Relaxed crystal structures

Cs2WO2F4 (C2/m), relaxed in r2SCANh:
{"group": "C2/m", "cell": {"a": 11.065, "b": 6.202, "c": 4.998, "beta": 91.71}, "sites": [["Cs", "4i", 0.3235, 0, 0.6955], ["W", "2a", 0, 0, 0], ["O", "4i", 0.1413, 0, 0.1889], ["F", "8j", 0.0625, 0.2225, 0.7753]]}

Cs2ZrF6 (P-3m1), relaxed in r2SCANh:
{"group": "P-3m1", "cell": {"a": 6.394, "c": 4.975}, "sites": [["Cs", "2d", "1/3", "2/3", 0.6958], ["Zr", "1a", 0, 0, 0], ["F", "6i", 0.1519, 0.8481, 0.2222]]}

CsSbF6 (R-3), relaxed in r2SCANh:
{"group": "R-3", "cell": {"a": 7.86, "c": 8.093}, "sites": [["Cs", "3b", 0, 0, 0.5], ["Sb", "3a", 0, 0, 0], ["F", "18f", 0.0516, 0.2151, 0.1369]]}

CsF (Fm-3m), relaxed in r2SCANh:
{"group": "Fm-3m", "cell": {"a": 6.001}, "sites": [["Cs", "4a", 0, 0, 0], ["F", "4b", 0.5, 0.5, 0.5]]}

CsF (P63/mmc), relaxed in r2SCANh:
{"group": "P6_3/mmc", "cell": {"a": 4.141, "c": 7.153}, "sites": [["Cs", "2c", "1/3", "2/3", 0.25], ["F", "2a", 0, 0, 0]]}

CsF (P63/mmc), relaxed in r2SCANh:
{"group": "P6_3/mmc", "cell": {"a": 4.096, "c": 7.468}, "sites": [["Cs", "2a", 0, 0, 0], ["F", "2c", "1/3", "2/3", 0.25]]}

CsXeF2(BF4) (P3m1), relaxed in r2SCANh:
{"group": "P3m1", "cell": {"a": 5.685, "c": 9.851}, "sites": [["Cs", "1a", 0, 0, 0], ["Xe", "1a", 0, 0, 0.4857], ["F", "1a", 0, 0, 0.2875], ["F", "1a", 0, 0, 0.6906], ["B", "1b", "1/3", "2/3", 1.1649], ["F", "1b", "1/3", "2/3", 0.3057], ["F", "3d", 0.4668, 0.5332, 1.1146]]}

CsXeF3 (P63/mmc), relaxed in r2SCANh:
{"group": "P6_3/mmc", "cell": {"a": 5.427, "c": 11.314}, "sites": [["Cs", "2a", 0, 0, 0], ["Xe", "2c", "1/3", "2/3", 0.25], ["F", "2b", 0, 0, 0.25], ["F", "4f", "1/3", "2/3", 0.0718]]}

CsBaF3 (P63/mmc), relaxed in r2SCAN:
{"group": "P6_3/mmc", "cell": {"a": 4.503, "c": 15.929}, "sites": [["Cs", "2a", 0, 0, 0], ["Ba", "2c", "1/3", "2/3", 0.25], ["F", "2b", 0, 0, 0.25], ["F", "4f", "1/3", "2/3", 0.0967]]}

Cs2(PF6)I (P312), relaxed in r2SCANh:
{"group": "P312", "cell": {"a": 6.953, "c": 7.798}, "sites": [["P", "1a", 0, 0, 0], ["Cs", "1b", 0, 0, 0.5], ["Cs", "1c", "1/3", "2/3", 0], ["I", "1d", "1/3", "2/3", 0.5], ["F", "6l", 0.189, 0.0002, 0.1196]]}

Cs2GeIF5 (P-6), relaxed in r2SCAN:
{"group": "P-6", "cell": {"a": 5.307, "c": 10.254}, "sites": [["Ge", "1a", 0, 0, 0], ["F", "2g", 0, 0, 0.1741], ["F", "3j", 0.3173, 0.9803, 0], ["Cs", "2h", "1/3", "2/3", 0.268], ["I", "1f", "2/3", "1/3", 0.5]]}

Cs2GeIF5 (P-6), relaxed in r2SCANh:
{"group": "P-6", "cell": {"a": 5.305, "c": 10.239}, "sites": [["Ge", "1a", 0, 0, 0], ["F", "2g", 0, 0, 0.1736], ["F", "3j", 0.3159, 0.9803, 0], ["Cs", "2h", "1/3", "2/3", 0.2681], ["I", "1f", "2/3", "1/3", 0.5]]}

Cs2GeIF5 (R32), relaxed in r2SCANh:
{"group": "R32", "cell": {"a": 5.334, "c": 30.164}, "sites": [["Ge", "3a", 0, 0, 0], ["I", "3b", 0, 0, 0.5], ["Cs", "6c", 0, 0, 0.2436], ["F", "6c", 0, 0, 0.0589], ["F", "9d", 0.3247, 0, 0]]}

Cs2GeIF5 (P2), relaxed in r2SCANh:
{"group": "P2", "cell": {"a": 5.912, "b": 5.415, "c": 8.043, "beta": 80.38}, "sites": [["Cs", "1a", 0, 0, 0], ["Ge", "1b", 0, 0.1117, 0.5], ["I", "1c", 0.5, 0.4972, 0], ["Cs", "1d", 0.5, 0.6087, 0.5], ["F", "1b", 0, 0.4323, 0.5], ["F", "2e", 0.2269, 0.1123, 0.619], ["F", "2e", 0.8301, 0.9486, 0.6587]]}
